Relaxed structures from a DFT study of BCl3 adsorbed on bare β-Si3N4(0001)

They can include metastable forms and reference structures, such as a clean host or a free molecule. Learned potentials proposed many of the starting structures, and made any amorphous part.

A slab (BCl3H18N60Si45), relaxed in r2SCAN+rVV10 with the first 60 atoms held:
127
Lattice="13.1581 0 0 -6.5791 11.3953 0 0 0 28" pbc="T T F"
H 10.907 0.976 5
H 6.859 1.361 5
H 1.971 1.461 5
H 4.328 4.775 5
H 0.28 5.159 5
H 8.55 5.26 5
H -2.251 8.573 5
H 6.859 8.957 5
H 1.971 9.058 5
H 4.546 1.866 5.36
H -0.657 2.727 5.36
H 9.268 3.005 5.359
H -2.033 5.664 5.36
H 5.922 6.525 5.36
H 2.689 6.803 5.359
H 4.546 9.463 5.36
H -0.657 10.323 5.36
H -3.89 10.602 5.359
N 8.772 0 6.197
Si 10.487 0.212 6.197
Si 7.731 1.379 6.197
Si 1.52 2.207 6.197
N -0.203 2.392 6.197
N 4.609 2.426 6.197
N 8.752 2.779 6.197
N 2.193 3.798 6.197
Si 3.908 4.011 6.197
Si 1.152 5.177 6.197
Si 8.099 6.006 6.197
N -1.97 6.225 6.197
N 6.376 6.191 6.197
N 2.173 6.577 6.197
N -4.386 7.597 6.197
Si -2.672 7.809 6.197
Si 7.731 8.975 6.197
Si 1.52 9.804 6.197
N -0.203 9.989 6.197
N 4.609 10.023 6.197
N -4.406 10.375 6.197
N 4.386 0 7.649
N 10.985 1.02 7.649
N 1.97 1.372 7.649
N 6.782 1.406 7.649
Si 5.059 1.591 7.649
Si -1.152 2.42 7.649
Si 9.251 3.586 7.649
N -2.193 3.799 7.649
N 4.406 4.818 7.649
N 0.203 5.205 7.649
N 8.549 5.171 7.649
Si -1.52 5.389 7.649
Si 5.427 6.218 7.649
Si 2.672 7.384 7.649
N 4.386 7.597 7.649
N -2.173 8.617 7.649
N 1.97 8.969 7.649
N 6.782 9.003 7.649
Si 5.059 9.188 7.649
Si -1.152 10.017 7.649
Si -3.908 11.183 7.649
N 8.772 0 9.104
Si 10.499 0.186 9.068
Si 7.748 1.403 9.068
Si 1.491 2.206 9.088
N -0.232 2.361 9.111
N 4.651 2.416 9.112
N 8.73 2.825 9.112
N 2.193 3.798 9.148
Si 3.923 3.986 9.088
Si 1.165 5.202 9.088
Si 8.07 6.007 9.071
N -1.939 6.214 9.111
N 6.351 6.168 9.111
N 2.161 6.617 9.111
N -4.386 7.597 9.12
Si -2.658 7.783 9.07
Si 7.747 9 9.07
Si 1.49 9.807 9.068
N -0.232 9.946 9.113
N 4.661 10.02 9.113
N -4.413 10.407 9.111
N 10.882 1.038 10.535
N 6.819 1.308 10.535
N 2.024 1.408 10.549
N 8.596 5.241 10.548
N -2.258 8.621 10.548
N 6.821 8.927 10.548
N 2.037 9.048 10.535
Si 5.083 1.571 10.626
Si -1.179 2.409 10.626
Si 9.238 3.608 10.636
N 10.95 3.796 10.589
N 4.348 4.846 10.55
N 0.209 5.139 10.551
Si -1.52 5.373 10.628
Si 5.414 6.227 10.629
Si 2.677 7.413 10.626
N 4.393 7.611 10.589
Si 5.086 9.188 10.636
Si -1.164 9.993 10.636
Si -3.893 11.19 10.629
N -2.183 11.382 10.589
Si 7.947 1.462 11.788
Si 7.907 6.159 11.793
Si -2.709 7.566 11.792
Si -5.199 9.064 11.793
Si 1.34 9.948 11.788
Si 3.874 11.379 11.788
Si 1.323 2.203 11.865
Si 4.01 3.839 11.865
Si 1.252 5.347 11.863
N -0.266 2.322 12.018
N 4.703 2.404 12.018
N 8.741 2.829 12.042
N -1.94 6.186 12.046
N 6.328 6.183 12.047
N 2.146 6.665 12.019
N -0.24 9.952 12.042
N 4.66 10.008 12.042
N -4.388 10.421 12.047
N 2.194 3.797 12.172
N 8.773 -0.001 12.257
N -4.386 7.596 12.263
B 2.195 3.795 13.678
Cl 2.035 1.964 14.115
Cl 3.861 4.569 14.119
Cl 0.696 4.845 14.128

A slab (BCl3H18N60Si45), relaxed in r2SCAN+rVV10 with the first 60 atoms held:
127
Lattice="13.1581 0 0 -6.5791 11.3953 0 0 0 28" pbc="T T F"
H 10.907 0.976 5
H 6.859 1.361 5
H 1.971 1.461 5
H 4.328 4.775 5
H 0.28 5.159 5
H 8.55 5.26 5
H -2.251 8.573 5
H 6.859 8.957 5
H 1.971 9.058 5
H 4.546 1.866 5.36
H -0.657 2.727 5.36
H 9.268 3.005 5.359
H -2.033 5.664 5.36
H 5.922 6.525 5.36
H 2.689 6.803 5.359
H 4.546 9.463 5.36
H -0.657 10.323 5.36
H -3.89 10.602 5.359
N 8.772 0 6.197
Si 10.487 0.212 6.197
Si 7.731 1.379 6.197
Si 1.52 2.207 6.197
N -0.203 2.392 6.197
N 4.609 2.426 6.197
N 8.752 2.779 6.197
N 2.193 3.798 6.197
Si 3.908 4.011 6.197
Si 1.152 5.177 6.197
Si 8.099 6.006 6.197
N -1.97 6.225 6.197
N 6.376 6.191 6.197
N 2.173 6.577 6.197
N -4.386 7.597 6.197
Si -2.672 7.809 6.197
Si 7.731 8.975 6.197
Si 1.52 9.804 6.197
N -0.203 9.989 6.197
N 4.609 10.023 6.197
N -4.406 10.375 6.197
N 4.386 0 7.649
N 10.985 1.02 7.649
N 1.97 1.372 7.649
N 6.782 1.406 7.649
Si 5.059 1.591 7.649
Si -1.152 2.42 7.649
Si 9.251 3.586 7.649
N -2.193 3.799 7.649
N 4.406 4.818 7.649
N 0.203 5.205 7.649
N 8.549 5.171 7.649
Si -1.52 5.389 7.649
Si 5.427 6.218 7.649
Si 2.672 7.384 7.649
N 4.386 7.597 7.649
N -2.173 8.617 7.649
N 1.97 8.969 7.649
N 6.782 9.003 7.649
Si 5.059 9.188 7.649
Si -1.152 10.017 7.649
Si -3.908 11.183 7.649
N 8.77 0.001 9.12
Si 10.498 0.182 9.07
Si 7.745 1.406 9.073
Si 1.491 2.209 9.071
N -0.235 2.365 9.113
N 4.651 2.418 9.11
N 8.745 2.82 9.113
N 2.185 3.798 9.117
Si 3.917 3.983 9.07
Si 1.169 5.209 9.091
Si 8.075 6.014 9.071
N -1.941 6.223 9.114
N 6.352 6.153 9.111
N 2.157 6.62 9.112
N -4.38 7.606 9.119
Si -2.655 7.809 9.113
Si 7.746 9.002 9.069
Si 1.492 9.801 9.074
N -0.23 9.954 9.106
N 4.648 10.013 9.11
N -4.413 10.413 9.11
N 10.906 1.028 10.539
N 6.82 1.347 10.545
N 2.021 1.436 10.537
N 4.311 4.829 10.534
N 8.622 5.245 10.544
Si -1.493 5.349 10.542
N 6.801 8.922 10.527
N 2.047 9.034 10.535
N 4.386 0 10.583
Si 5.081 1.583 10.637
Si -1.163 2.388 10.634
Si 9.234 3.608 10.635
N 10.965 3.793 10.626
N 0.222 5.148 10.564
Si 5.401 6.194 10.632
Si 2.673 7.39 10.644
N 4.388 7.587 10.587
N -2.193 8.592 10.604
Si 5.074 9.165 10.626
Si -1.154 10.02 10.631
Si -3.907 11.206 10.63
Si 7.964 1.458 11.793
Si 1.344 2.36 11.785
Si 3.852 3.775 11.778
Si 7.894 6.167 11.771
Si 7.926 9.054 11.781
Si 1.388 9.966 11.784
Si 3.905 11.371 11.798
Si 1.279 5.287 11.924
N -0.24 2.34 12.033
N 4.636 2.402 12.033
N 8.762 2.825 12.043
N 6.319 6.136 12.035
N -1.975 6.217 11.998
N 2.142 6.638 12.032
N 4.664 9.985 12.038
N -0.184 10.089 11.996
N -4.407 10.405 12.018
Si -2.68 7.816 12.057
N 2.187 3.8 12.242
N 8.736 7.593 12.209
N 8.815 0.013 12.265
B -1.811 5.574 13.224
Cl -0.115 5.057 13.758
Cl -2.082 8.613 13.824
Cl 10.137 5.196 14.409
